Relaxed structures: P4/mbm Mo3B2(100) on P63/mmc Ta2GaC(0001)

5 cells of Mo3B2(100) on 12 of Ta2GaC(0001), with [010] along [11-20]; the film is strained by +3.0% and +2.4% in the plane and −1.5% along its normal. The learned potential PET-MAD placed the film on the substrate, for up to three pairs of terminations. DFT then relaxed up to 6 Å on each side of the interface, with the rest of the substrate held and the rest of the film rigid, and the same atoms of each slab alone.

The interface (40 B, 24 C, 24 Ga, 60 Mo and 48 Ta atoms), relaxed in r2SCAN+rVV10:
196
Lattice="-6.1932 0 0 0 -16.0903 0 0 0 38.4" pbc="T T F"
Ga -6.191 -14.303 7.129
Ga -3.094 -14.303 7.129
Ga -4.643 -11.621 7.129
Ga -1.546 -11.621 7.129
Ga -6.191 -8.939 7.129
Ga -3.094 -8.939 7.129
Ga -4.643 -6.258 7.129
Ga -1.546 -6.258 7.129
Ga -6.191 -3.576 7.129
Ga -3.094 -3.576 7.129
Ga -4.643 -0.894 7.129
Ga -1.546 -0.894 7.129
Ta -4.644 -15.192 9.254
Ta -1.547 -15.192 9.254
Ta -6.192 -12.51 9.254
Ta -3.095 -12.51 9.254
Ta -4.644 -9.828 9.254
Ta -1.547 -9.828 9.254
Ta -6.192 -7.147 9.254
Ta -3.095 -7.147 9.254
Ta -4.644 -4.465 9.254
Ta -1.547 -4.465 9.254
Ta -6.192 -1.783 9.254
Ta -3.095 -1.783 9.254
C -6.191 -16.087 10.49
C -3.095 -16.087 10.49
C -4.643 -13.405 10.49
C -1.546 -13.405 10.49
C -6.191 -10.723 10.49
C -3.095 -10.723 10.49
C -4.643 -8.042 10.49
C -1.546 -8.042 10.49
C -6.191 -5.36 10.49
C -3.095 -5.36 10.49
C -4.643 -2.678 10.49
C -1.546 -2.678 10.49
Ta -3.097 -14.298 11.748
Ta 0 -14.298 11.748
Ta -4.645 -11.617 11.748
Ta -1.548 -11.617 11.748
Ta -3.097 -8.935 11.748
Ta 0 -8.935 11.748
Ta -4.645 -6.253 11.748
Ta -1.548 -6.253 11.748
Ta -3.097 -3.571 11.748
Ta 0 -3.571 11.748
Ta -4.645 -0.89 11.748
Ta -1.548 -0.89 11.748
Ga -4.645 -15.196 13.901
Ga -1.548 -15.196 13.901
Ga -3.097 -12.515 13.901
Ga 0 -12.515 13.901
Ga -4.645 -9.833 13.901
Ga -1.548 -9.833 13.901
Ga -3.097 -7.151 13.901
Ga 0 -7.151 13.901
Ga -4.645 -4.47 13.901
Ga -1.548 -4.47 13.901
Ga -3.097 -1.788 13.901
Ga 0 -1.788 13.901
Ta -6.171 -14.321 16.035
Ta -3.113 -14.324 16.035
Ta -4.646 -11.618 16.033
Ta -1.55 -11.617 16.001
Ta -3.105 -8.917 16.043
Ta -6.167 -8.93 16.052
Ta -4.636 -6.271 16.093
Ta -1.55 -6.266 16.062
Ta -6.17 -3.579 16.096
Ta -3.117 -3.569 16.093
Ta -4.644 -0.906 16.099
Ta -1.548 -0.908 16.064
C -1.536 -13.36 17.201
C -6.166 -10.72 17.241
C -3.128 -10.742 17.207
C -3.126 -16.086 17.347
C -4.635 -13.425 17.269
C -1.547 -8.037 17.288
C -6.168 -5.397 17.323
C -3.133 -5.391 17.3
C -1.524 -2.651 17.306
C -6.173 -0.016 17.302
C -4.603 -8.086 17.358
C -4.658 -2.703 17.386
Ta -1.544 -15.121 18.411
Ta -6.176 -12.487 18.448
Ta -1.582 -9.869 18.39
Ta -1.57 -4.496 18.438
Ta -3.092 -12.552 18.518
Ta -6.176 -7.187 18.534
Ta -4.671 -15.142 18.644
Ta -4.58 -9.872 18.613
Ta -3.05 -7.147 18.622
Ta -6.171 -1.768 18.641
Ta -3.076 -1.789 18.586
Ta -4.662 -4.511 18.688
B -2.961 -14.455 20.207
B -2.906 -9.046 20.15
B -2.87 -10.888 20.273
B -2.941 -4.93 20.299
Mo -1.227 -12.959 20.739
B -2.823 -1.689 20.707
Mo -0.765 -9.692 20.825
Mo -1.149 -6.345 20.772
Mo -1.147 -3.26 20.771
Mo -1.197 -0.113 20.765
Mo -4.406 -12.949 21.334
Mo -4.378 -6.402 21.407
Mo -4.323 -3.236 21.424
Mo -4.346 -0.1 21.36
Mo -4.432 -9.714 21.615
B -6.064 -14.554 21.843
B -5.994 -1.663 21.842
B -6.031 -7.991 21.92
B -6.031 -4.85 21.867
B -6.059 -11.395 21.957
Mo -2.256 -8.119 22.41
Mo -2.318 -14.542 22.478
Mo -2.258 -11.29 22.497
Mo -2.304 -4.858 22.522
Mo -2.252 -1.655 22.688
B -4.682 -14.53 23.077
B -4.658 -11.367 23.148
B -4.647 -8.041 23.129
B -4.673 -4.871 23.118
B -4.67 -1.653 23.152
Mo -0.253 -12.955 23.586
Mo -0.282 -9.695 23.634
Mo -0.253 -6.472 23.601
Mo -0.204 -3.261 23.583
Mo -0.194 -0.039 23.572
Mo -3.343 -12.919 24.438
Mo -3.35 -6.49 24.441
Mo -3.334 -9.697 24.463
Mo -3.341 -3.278 24.488
Mo -3.344 -0.028 24.468
B -1.583 -14.532 24.802
B -1.579 -11.316 24.818
B -1.589 -8.088 24.791
B -1.578 -4.877 24.817
B -1.55 -1.656 24.864
Mo -5.352 -14.528 25.486
Mo -5.352 -11.31 25.486
Mo -5.352 -8.092 25.486
Mo -5.352 -4.874 25.486
Mo -5.352 -1.656 25.486
B -2.945 -14.53 26.157
B -2.945 -11.312 26.157
B -2.945 -8.094 26.157
B -2.945 -4.875 26.157
B -2.945 -1.657 26.157
Mo -1.187 -12.919 26.502
Mo -1.187 -9.701 26.502
Mo -1.187 -6.483 26.502
Mo -1.187 -3.265 26.502
Mo -1.187 -0.047 26.502
Mo -4.302 -12.923 27.42
Mo -4.302 -9.705 27.42
Mo -4.302 -6.487 27.42
Mo -4.302 -3.269 27.42
Mo -4.302 -0.051 27.42
B -6.034 -14.531 27.744
B -6.034 -11.313 27.744
B -6.034 -8.095 27.744
B -6.034 -4.877 27.744
B -6.034 -1.659 27.744
Mo -2.247 -14.529 28.437
Mo -2.247 -11.311 28.437
Mo -2.247 -8.093 28.437
Mo -2.247 -4.875 28.437
Mo -2.247 -1.657 28.437
B -4.596 -14.532 29.15
B -4.596 -11.314 29.15
B -4.596 -8.096 29.15
B -4.596 -4.878 29.15
B -4.596 -1.66 29.15
Mo -0.162 -12.925 29.497
Mo -0.162 -9.707 29.497
Mo -0.162 -6.488 29.497
Mo -0.162 -3.27 29.497
Mo -0.162 -0.052 29.497
Mo -3.268 -12.916 30.271
Mo -3.268 -9.698 30.271
Mo -3.268 -6.48 30.271
Mo -3.268 -3.262 30.271
Mo -3.268 -0.044 30.271
B -1.46 -14.537 30.622
B -1.46 -11.319 30.622
B -1.46 -8.101 30.622
B -1.46 -4.883 30.622
B -1.46 -1.665 30.622
Mo -5.489 -14.534 31.287
Mo -5.489 -11.316 31.287
Mo -5.489 -8.098 31.287
Mo -5.489 -4.88 31.287
Mo -5.489 -1.662 31.287

The strained slab of P4/mbm Mo3B2(100) alone (40 B and 60 Mo atoms), relaxed in r2SCAN+rVV10:
100
Lattice="-6.1932 0 0 0 -16.0903 0 0 0 24" pbc="T T F"
B -2.888 -14.628 6.56
B -2.888 -11.41 6.56
B -2.888 -8.192 6.56
B -2.888 -4.974 6.56
B -2.888 -1.756 6.56
Mo -1.306 -13.02 6.908
Mo -1.306 -9.802 6.908
Mo -1.306 -6.584 6.908
Mo -1.306 -3.365 6.908
Mo -1.306 -0.147 6.908
Mo -4.259 -13.019 7.58
Mo -4.259 -9.8 7.58
Mo -4.259 -6.582 7.58
Mo -4.259 -3.364 7.58
Mo -4.259 -0.146 7.58
B -6.014 -14.628 7.899
B -6.014 -11.41 7.899
B -6.014 -8.192 7.899
B -6.014 -4.974 7.899
B -6.014 -1.756 7.899
Mo -2.22 -14.628 8.7
Mo -2.22 -11.41 8.7
Mo -2.22 -8.192 8.7
Mo -2.22 -4.974 8.7
Mo -2.22 -1.756 8.7
B -4.654 -14.628 9.238
B -4.654 -11.41 9.238
B -4.654 -8.192 9.238
B -4.654 -4.974 9.238
B -4.654 -1.756 9.238
Mo -0.176 -13.019 9.696
Mo -0.176 -9.801 9.696
Mo -0.176 -6.583 9.696
Mo -0.176 -3.365 9.696
Mo -0.176 -0.147 9.696
Mo -3.359 -13.02 10.608
Mo -3.359 -9.801 10.608
Mo -3.359 -6.583 10.608
Mo -3.359 -3.365 10.608
Mo -3.359 -0.147 10.608
B -1.532 -14.628 10.939
B -1.532 -11.41 10.939
B -1.532 -8.192 10.939
B -1.532 -4.974 10.939
B -1.532 -1.756 10.939
Mo -5.327 -14.628 11.614
Mo -5.327 -11.41 11.614
Mo -5.327 -8.191 11.614
Mo -5.327 -4.973 11.614
Mo -5.327 -1.755 11.614
B -2.92 -14.629 12.285
B -2.92 -11.411 12.285
B -2.92 -8.193 12.285
B -2.92 -4.975 12.285
B -2.92 -1.757 12.285
Mo -1.162 -13.018 12.63
Mo -1.162 -9.8 12.63
Mo -1.162 -6.582 12.63
Mo -1.162 -3.364 12.63
Mo -1.162 -0.146 12.63
Mo -4.277 -13.022 13.548
Mo -4.277 -9.804 13.548
Mo -4.277 -6.586 13.548
Mo -4.277 -3.368 13.548
Mo -4.277 -0.15 13.548
B -6.009 -14.631 13.872
B -6.009 -11.413 13.872
B -6.009 -8.194 13.872
B -6.009 -4.976 13.872
B -6.009 -1.758 13.872
Mo -2.222 -14.628 14.565
Mo -2.222 -11.41 14.565
Mo -2.222 -8.192 14.565
Mo -2.222 -4.974 14.565
Mo -2.222 -1.756 14.565
B -4.571 -14.631 15.278
B -4.571 -11.413 15.278
B -4.571 -8.195 15.278
B -4.571 -4.977 15.278
B -4.571 -1.759 15.278
Mo -0.137 -13.024 15.625
Mo -0.137 -9.806 15.625
Mo -0.137 -6.588 15.625
Mo -0.137 -3.37 15.625
Mo -0.137 -0.151 15.625
Mo -3.243 -13.015 16.399
Mo -3.243 -9.797 16.399
Mo -3.243 -6.579 16.399
Mo -3.243 -3.361 16.399
Mo -3.243 -0.143 16.399
B -1.435 -14.637 16.75
B -1.435 -11.419 16.75
B -1.435 -8.201 16.75
B -1.435 -4.982 16.75
B -1.435 -1.764 16.75
Mo -5.465 -14.633 17.415
Mo -5.465 -11.415 17.415
Mo -5.465 -8.197 17.415
Mo -5.465 -4.979 17.415
Mo -5.465 -1.761 17.415

The interface (40 B, 24 C, 24 Ga, 60 Mo and 48 Ta atoms), relaxed in r2SCAN+rVV10:
196
Lattice="-6.1932 0 0 0 -16.0903 0 0 0 38.4" pbc="T T F"
Ga -6.191 -14.303 7.239
Ga -3.094 -14.303 7.239
Ga -4.643 -11.621 7.239
Ga -1.546 -11.621 7.239
Ga -6.191 -8.939 7.239
Ga -3.094 -8.939 7.239
Ga -4.643 -6.258 7.239
Ga -1.546 -6.258 7.239
Ga -6.191 -3.576 7.239
Ga -3.094 -3.576 7.239
Ga -4.643 -0.894 7.239
Ga -1.546 -0.894 7.239
Ta -4.644 -15.192 9.364
Ta -1.547 -15.192 9.364
Ta -6.192 -12.51 9.364
Ta -3.095 -12.51 9.364
Ta -4.644 -9.828 9.364
Ta -1.547 -9.828 9.364
Ta -6.192 -7.147 9.364
Ta -3.095 -7.147 9.364
Ta -4.644 -4.465 9.364
Ta -1.547 -4.465 9.364
Ta -6.192 -1.783 9.364
Ta -3.095 -1.783 9.364
C -6.191 -16.087 10.6
C -3.095 -16.087 10.6
C -4.643 -13.405 10.6
C -1.546 -13.405 10.6
C -6.191 -10.723 10.6
C -3.095 -10.723 10.6
C -4.643 -8.042 10.6
C -1.546 -8.042 10.6
C -6.191 -5.36 10.6
C -3.095 -5.36 10.6
C -4.643 -2.678 10.6
C -1.546 -2.678 10.6
Ta -3.097 -14.298 11.857
Ta 0 -14.298 11.857
Ta -4.645 -11.617 11.857
Ta -1.548 -11.617 11.857
Ta -3.097 -8.935 11.857
Ta 0 -8.935 11.857
Ta -4.645 -6.253 11.857
Ta -1.548 -6.253 11.857
Ta -3.097 -3.571 11.857
Ta 0 -3.571 11.857
Ta -4.645 -0.89 11.857
Ta -1.548 -0.89 11.857
Ga -4.645 -15.196 14.011
Ga -1.548 -15.196 14.011
Ga -3.097 -12.515 14.011
Ga 0 -12.515 14.011
Ga -4.645 -9.833 14.011
Ga -1.548 -9.833 14.011
Ga -3.097 -7.151 14.011
Ga 0 -7.151 14.011
Ga -4.645 -4.47 14.011
Ga -1.548 -4.47 14.011
Ga -3.097 -1.788 14.011
Ga 0 -1.788 14.011
Ta -3.128 -14.307 16.138
Ta -4.653 -11.627 16.15
Ta -1.536 -11.618 16.12
Ta -3.108 -8.939 16.142
Ta -6.191 -14.299 16.156
Ta -6.171 -8.934 16.167
Ta -4.653 -6.254 16.192
Ta -1.532 -6.256 16.179
Ta -6.172 -3.562 16.205
Ta -3.106 -3.575 16.186
Ta -4.668 -0.897 16.2
Ta -1.537 -0.885 16.167
C -1.546 -13.328 17.33
C -3.113 -16.047 17.384
C -4.684 -13.442 17.392
C -6.138 -10.765 17.368
C -3.14 -10.711 17.367
C -4.659 -8.064 17.416
C -1.528 -8.065 17.385
C -3.107 -5.371 17.417
C -1.54 -2.653 17.393
C -6.165 -5.408 17.455
C -4.657 -2.689 17.49
C -6.186 -0.004 17.451
Ta -1.523 -15.064 18.515
Ta -3.164 -12.497 18.542
Ta -1.514 -9.939 18.5
Ta -3.102 -7.214 18.598
Ta -1.501 -4.475 18.612
Ta -3.102 -1.724 18.605
Ta -4.645 -9.839 18.738
Ta -4.636 -4.485 18.738
Ta -4.66 -15.171 18.754
Ta -6.155 -12.509 18.775
Ta -0.023 -7.225 18.761
Ta -0.052 -1.753 18.776
B -0.255 -14.245 20.593
Mo -1.887 -12.509 20.743
B -0.299 -10.766 20.695
B -0.156 -4.396 20.654
Mo -2.044 -15.938 20.791
Mo -2.085 -9.088 20.78
Mo -1.982 -6.022 20.794
Mo -2.025 -2.917 20.814
B -0.374 -7.618 21.041
B -0.379 -1.338 21.045
Mo -4.083 -14.084 21.282
Mo -4.126 -10.929 21.277
Mo -4.277 -7.621 21.29
Mo -4.271 -1.277 21.292
Mo -4.138 -4.46 21.481
B -1.687 -14.192 22.211
B -1.674 -10.829 22.19
B -1.652 -7.605 22.335
B -1.642 -1.327 22.345
Mo -5.979 -12.518 22.445
B -1.731 -4.47 22.353
Mo -6.053 -15.714 22.566
Mo -6.066 -9.296 22.583
Mo -6.04 -6.021 22.617
Mo -6.036 -2.916 22.617
Mo -3.079 -15.732 23.427
Mo -3.02 -12.507 23.421
Mo -3.091 -9.286 23.423
Mo -3.059 -6.074 23.499
Mo -3.067 -2.85 23.498
B -4.75 -14.108 23.744
B -4.756 -10.913 23.743
B -4.768 -7.676 23.757
B -4.748 -4.467 23.835
B -4.77 -1.25 23.757
Mo -0.975 -14.103 24.427
Mo -0.978 -10.919 24.426
Mo -0.976 -7.688 24.496
Mo -0.978 -4.465 24.502
Mo -0.975 -1.231 24.497
B -3.374 -14.116 25.09
B -3.375 -10.9 25.09
B -3.384 -7.7 25.122
B -3.373 -4.463 25.146
B -3.383 -1.231 25.125
Mo -5.154 -15.717 25.511
Mo -5.156 -12.508 25.48
Mo -5.161 -9.299 25.519
Mo -5.164 -6.083 25.54
Mo -5.169 -2.846 25.542
Mo -2.051 -15.727 26.399
Mo -2.051 -12.509 26.399
Mo -2.051 -9.291 26.399
Mo -2.051 -6.073 26.399
Mo -2.051 -2.855 26.399
B -0.295 -14.118 26.755
B -0.295 -10.9 26.755
B -0.295 -7.682 26.755
B -0.295 -4.464 26.755
B -0.295 -1.246 26.755
Mo -4.07 -14.12 27.39
Mo -4.07 -10.902 27.39
Mo -4.07 -7.684 27.39
Mo -4.07 -4.466 27.39
Mo -4.07 -1.248 27.39
B -1.664 -14.118 28.097
B -1.664 -10.9 28.097
B -1.664 -7.682 28.097
B -1.664 -4.464 28.097
B -1.664 -1.246 28.097
Mo -6.144 -15.727 28.475
Mo -6.144 -12.509 28.475
Mo -6.144 -9.291 28.475
Mo -6.144 -6.073 28.475
Mo -6.144 -2.855 28.475
Mo -2.954 -15.726 29.328
Mo -2.954 -12.509 29.328
Mo -2.954 -9.29 29.328
Mo -2.954 -6.072 29.328
Mo -2.954 -2.854 29.328
B -4.806 -14.12 29.622
B -4.806 -10.902 29.622
B -4.806 -7.684 29.622
B -4.806 -4.466 29.622
B -4.806 -1.248 29.622
Mo -0.994 -14.122 30.429
Mo -0.994 -10.904 30.429
Mo -0.994 -7.686 30.429
Mo -0.994 -4.468 30.429
Mo -0.994 -1.25 30.429
B -3.537 -14.12 30.871
B -3.537 -10.902 30.871
B -3.537 -7.684 30.871
B -3.537 -4.465 30.871
B -3.537 -1.247 30.871
Mo -5.058 -15.728 31.172
Mo -5.058 -12.51 31.172
Mo -5.058 -9.292 31.172
Mo -5.058 -6.074 31.172
Mo -5.058 -2.856 31.172

The strained slab of P4/mbm Mo3B2(100) alone (40 B and 60 Mo atoms), relaxed in r2SCAN+rVV10:
100
Lattice="-6.1932 0 0 0 -16.0903 0 0 0 24" pbc="T T F"
Mo -1.993 -15.732 6.793
Mo -1.993 -12.514 6.793
Mo -1.993 -9.295 6.793
Mo -1.993 -6.077 6.793
Mo -1.993 -2.859 6.793
B -0.43 -14.123 7.089
B -0.429 -10.905 7.089
B -0.43 -7.687 7.089
B -0.429 -4.469 7.089
B -0.429 -1.251 7.089
Mo -4.126 -14.123 7.502
Mo -4.126 -10.905 7.502
Mo -4.126 -7.687 7.502
Mo -4.126 -4.469 7.502
Mo -4.126 -1.251 7.502
B -1.724 -14.123 8.332
B -1.724 -10.905 8.332
B -1.724 -7.687 8.332
B -1.724 -4.468 8.332
B -1.724 -1.25 8.332
Mo -6.017 -15.732 8.646
Mo -6.017 -12.514 8.646
Mo -6.017 -9.296 8.646
Mo -6.017 -6.078 8.646
Mo -6.017 -2.86 8.646
Mo -3.052 -15.732 9.473
Mo -3.052 -12.514 9.473
Mo -3.052 -9.296 9.473
Mo -3.052 -6.078 9.473
Mo -3.052 -2.86 9.473
B -4.769 -14.123 9.858
B -4.769 -10.905 9.858
B -4.769 -7.687 9.858
B -4.769 -4.469 9.858
B -4.769 -1.251 9.858
Mo -0.989 -14.123 10.538
Mo -0.989 -10.905 10.538
Mo -0.989 -7.687 10.538
Mo -0.989 -4.469 10.538
Mo -0.989 -1.251 10.538
B -3.377 -14.123 11.179
B -3.377 -10.905 11.179
B -3.377 -7.687 11.179
B -3.377 -4.469 11.179
B -3.377 -1.25 11.179
Mo -5.162 -15.732 11.584
Mo -5.162 -12.514 11.584
Mo -5.162 -9.296 11.584
Mo -5.162 -6.078 11.584
Mo -5.162 -2.86 11.584
Mo -2.057 -15.731 12.458
Mo -2.057 -12.513 12.458
Mo -2.057 -9.295 12.458
Mo -2.057 -6.077 12.458
Mo -2.057 -2.859 12.458
B -0.301 -14.123 12.814
B -0.301 -10.904 12.814
B -0.301 -7.686 12.814
B -0.301 -4.468 12.814
B -0.301 -1.25 12.814
Mo -4.076 -14.124 13.448
Mo -4.076 -10.906 13.448
Mo -4.076 -7.688 13.448
Mo -4.076 -4.47 13.448
Mo -4.076 -1.252 13.448
B -1.669 -14.122 14.155
B -1.669 -10.904 14.155
B -1.669 -7.686 14.155
B -1.669 -4.468 14.155
B -1.669 -1.25 14.155
Mo -6.15 -15.731 14.533
Mo -6.15 -12.513 14.533
Mo -6.15 -9.295 14.533
Mo -6.15 -6.077 14.533
Mo -6.15 -2.859 14.533
Mo -2.96 -15.731 15.387
Mo -2.96 -12.513 15.387
Mo -2.96 -9.295 15.387
Mo -2.96 -6.077 15.387
Mo -2.96 -2.858 15.387
B -4.811 -14.124 15.68
B -4.811 -10.906 15.68
B -4.811 -7.688 15.68
B -4.811 -4.47 15.68
B -4.811 -1.252 15.68
Mo -1 -14.126 16.488
Mo -1 -10.908 16.488
Mo -1 -7.69 16.488
Mo -1 -4.472 16.488
Mo -1 -1.254 16.488
B -3.542 -14.124 16.93
B -3.542 -10.906 16.93
B -3.542 -7.688 16.93
B -3.542 -4.47 16.93
B -3.542 -1.252 16.93
Mo -5.064 -15.732 17.231
Mo -5.064 -12.514 17.231
Mo -5.064 -9.296 17.231
Mo -5.064 -6.078 17.231
Mo -5.064 -2.86 17.231

The interface (40 B, 24 C, 24 Ga, 60 Mo and 48 Ta atoms), relaxed in r2SCAN+rVV10:
196
Lattice="-6.1932 0 0 0 -16.0903 0 0 0 38.4" pbc="T T F"
Ga -6.191 -14.303 7.127
Ga -3.094 -14.303 7.127
Ga -4.643 -11.621 7.127
Ga -1.546 -11.621 7.127
Ga -6.191 -8.939 7.127
Ga -3.094 -8.939 7.127
Ga -4.643 -6.258 7.127
Ga -1.546 -6.258 7.127
Ga -6.191 -3.576 7.127
Ga -3.094 -3.576 7.127
Ga -4.643 -0.894 7.127
Ga -1.546 -0.894 7.127
Ta -4.644 -15.192 9.253
Ta -1.547 -15.192 9.253
Ta -6.192 -12.51 9.253
Ta -3.095 -12.51 9.253
Ta -4.644 -9.828 9.253
Ta -1.547 -9.828 9.253
Ta -6.192 -7.147 9.253
Ta -3.095 -7.147 9.253
Ta -4.644 -4.465 9.253
Ta -1.547 -4.465 9.253
Ta -6.192 -1.783 9.253
Ta -3.095 -1.783 9.253
C -6.191 -16.087 10.489
C -3.095 -16.087 10.489
C -4.643 -13.405 10.489
C -1.546 -13.405 10.489
C -6.191 -10.723 10.489
C -3.095 -10.723 10.489
C -4.643 -8.042 10.489
C -1.546 -8.042 10.489
C -6.191 -5.36 10.489
C -3.095 -5.36 10.489
C -4.643 -2.678 10.489
C -1.546 -2.678 10.489
Ta -3.097 -14.298 11.746
Ta 0 -14.298 11.746
Ta -4.645 -11.617 11.746
Ta -1.548 -11.617 11.746
Ta -3.097 -8.935 11.746
Ta 0 -8.935 11.746
Ta -4.645 -6.253 11.746
Ta -1.548 -6.253 11.746
Ta -3.097 -3.571 11.746
Ta 0 -3.571 11.746
Ta -4.645 -0.89 11.746
Ta -1.548 -0.89 11.746
Ga -4.645 -15.196 13.9
Ga -1.548 -15.196 13.9
Ga -3.097 -12.515 13.9
Ga 0 -12.515 13.9
Ga -4.645 -9.833 13.9
Ga -1.548 -9.833 13.9
Ga -3.097 -7.151 13.9
Ga 0 -7.151 13.9
Ga -4.645 -4.47 13.9
Ga -1.548 -4.47 13.9
Ga -3.097 -1.788 13.9
Ga 0 -1.788 13.9
Ta -6.153 -14.304 16.002
Ta -3.102 -14.304 16.036
Ta -4.628 -11.597 16.035
Ta -1.573 -11.604 16.008
Ta -1.574 -0.882 16.035
Ta -6.16 -8.922 16.071
Ta -3.124 -8.921 16.112
Ta -4.624 -6.251 16.103
Ta -1.564 -6.252 16.067
Ta -6.164 -3.57 16.059
Ta -3.118 -3.582 16.094
Ta -4.618 -0.884 16.068
C -6.178 -16.027 17.218
C -1.558 -13.356 17.194
C -1.538 -2.625 17.247
C -4.581 -13.454 17.267
C -6.172 -10.714 17.25
C -3.163 -10.745 17.304
C -1.562 -8.042 17.295
C -6.179 -5.347 17.284
C -4.611 -2.704 17.34
C -3.119 -0.015 17.342
C -4.588 -8.081 17.423
C -3.158 -5.367 17.377
Ta -6.142 -12.534 18.34
Ta -1.575 -15.093 18.381
Ta -1.568 -9.942 18.436
Ta -6.136 -1.709 18.427
Ta -6.184 -7.17 18.471
Ta -1.571 -4.428 18.46
Ta -3.121 -12.502 18.616
Ta -4.632 -15.197 18.705
Ta -3.036 -7.095 18.685
Ta -3.056 -1.821 18.659
Ta -4.71 -9.904 18.791
Ta -4.741 -4.449 18.797
Mo -0.679 -15.906 20.491
Mo -1 -12.01 20.488
Mo -0.763 -8.845 20.522
Mo -0.862 -5.884 20.546
Mo -0.852 -2.792 20.534
B -4.758 -12.21 20.614
B -4.689 -2.64 20.732
B -4.677 -5.983 20.76
B -4.719 -15.484 21.077
B -4.753 -9.074 21.058
Mo -2.946 -13.959 21.243
Mo -3.047 -4.263 21.213
Mo -3.02 -10.637 21.288
Mo -2.862 -7.466 21.55
Mo -2.884 -1.077 21.458
Mo -6.072 -13.886 22.256
Mo -6.027 -10.701 22.322
Mo -5.971 -4.277 22.311
Mo -5.997 -7.463 22.384
Mo -6.021 -1.089 22.388
B -1.605 -15.499 22.632
B -1.654 -12.349 22.646
B -1.609 -9.111 22.694
B -1.607 -5.857 22.706
B -1.614 -2.669 22.691
Mo -4.016 -12.326 23.166
Mo -3.99 -5.86 23.244
Mo -3.985 -2.663 23.229
Mo -3.995 -15.509 23.274
Mo -4.004 -9.113 23.301
B -0.234 -15.503 23.98
B -0.226 -12.317 23.981
B -0.238 -9.098 24.023
B -0.221 -5.857 24.024
B -0.22 -2.681 24.018
Mo -1.993 -13.911 24.31
Mo -1.994 -10.715 24.328
Mo -1.991 -4.263 24.34
Mo -1.972 -7.475 24.384
Mo -1.979 -1.044 24.361
Mo -5.063 -13.906 25.201
Mo -5.053 -10.716 25.231
Mo -5.037 -7.477 25.247
Mo -5.048 -4.263 25.242
Mo -5.045 -1.054 25.243
B -3.323 -15.524 25.576
B -3.33 -12.318 25.555
B -3.32 -9.099 25.594
B -3.324 -5.873 25.583
B -3.325 -2.651 25.575
Mo -0.911 -15.529 26.265
Mo -0.911 -12.311 26.265
Mo -0.911 -9.093 26.265
Mo -0.911 -5.875 26.265
Mo -0.911 -2.657 26.265
B -4.707 -15.53 26.929
B -4.707 -12.312 26.929
B -4.707 -9.093 26.929
B -4.707 -5.875 26.929
B -4.707 -2.657 26.929
Mo -2.906 -13.922 27.262
Mo -2.906 -10.704 27.262
Mo -2.906 -7.486 27.262
Mo -2.906 -4.267 27.262
Mo -2.906 -1.049 27.262
Mo -6.082 -13.919 28.166
Mo -6.082 -10.701 28.166
Mo -6.082 -7.482 28.166
Mo -6.082 -4.264 28.166
Mo -6.082 -1.046 28.166
B -1.618 -15.531 28.627
B -1.618 -12.313 28.627
B -1.618 -9.095 28.627
B -1.618 -5.877 28.627
B -1.618 -2.659 28.627
Mo -4.028 -15.534 29.17
Mo -4.028 -12.316 29.17
Mo -4.028 -9.098 29.17
Mo -4.028 -5.88 29.17
Mo -4.028 -2.661 29.17
B -0.228 -15.533 29.925
B -0.228 -12.315 29.925
B -0.228 -9.097 29.925
B -0.228 -5.879 29.925
B -0.228 -2.661 29.925
Mo -1.987 -13.92 30.296
Mo -1.987 -10.702 30.296
Mo -1.987 -7.484 30.296
Mo -1.986 -4.266 30.296
Mo -1.986 -1.048 30.296
Mo -4.957 -13.925 30.977
Mo -4.957 -10.707 30.977
Mo -4.957 -7.489 30.977
Mo -4.957 -4.271 30.977
Mo -4.957 -1.053 30.977
B -3.386 -15.532 31.29
B -3.386 -12.314 31.29
B -3.386 -9.096 31.29
B -3.386 -5.878 31.29
B -3.386 -2.66 31.29
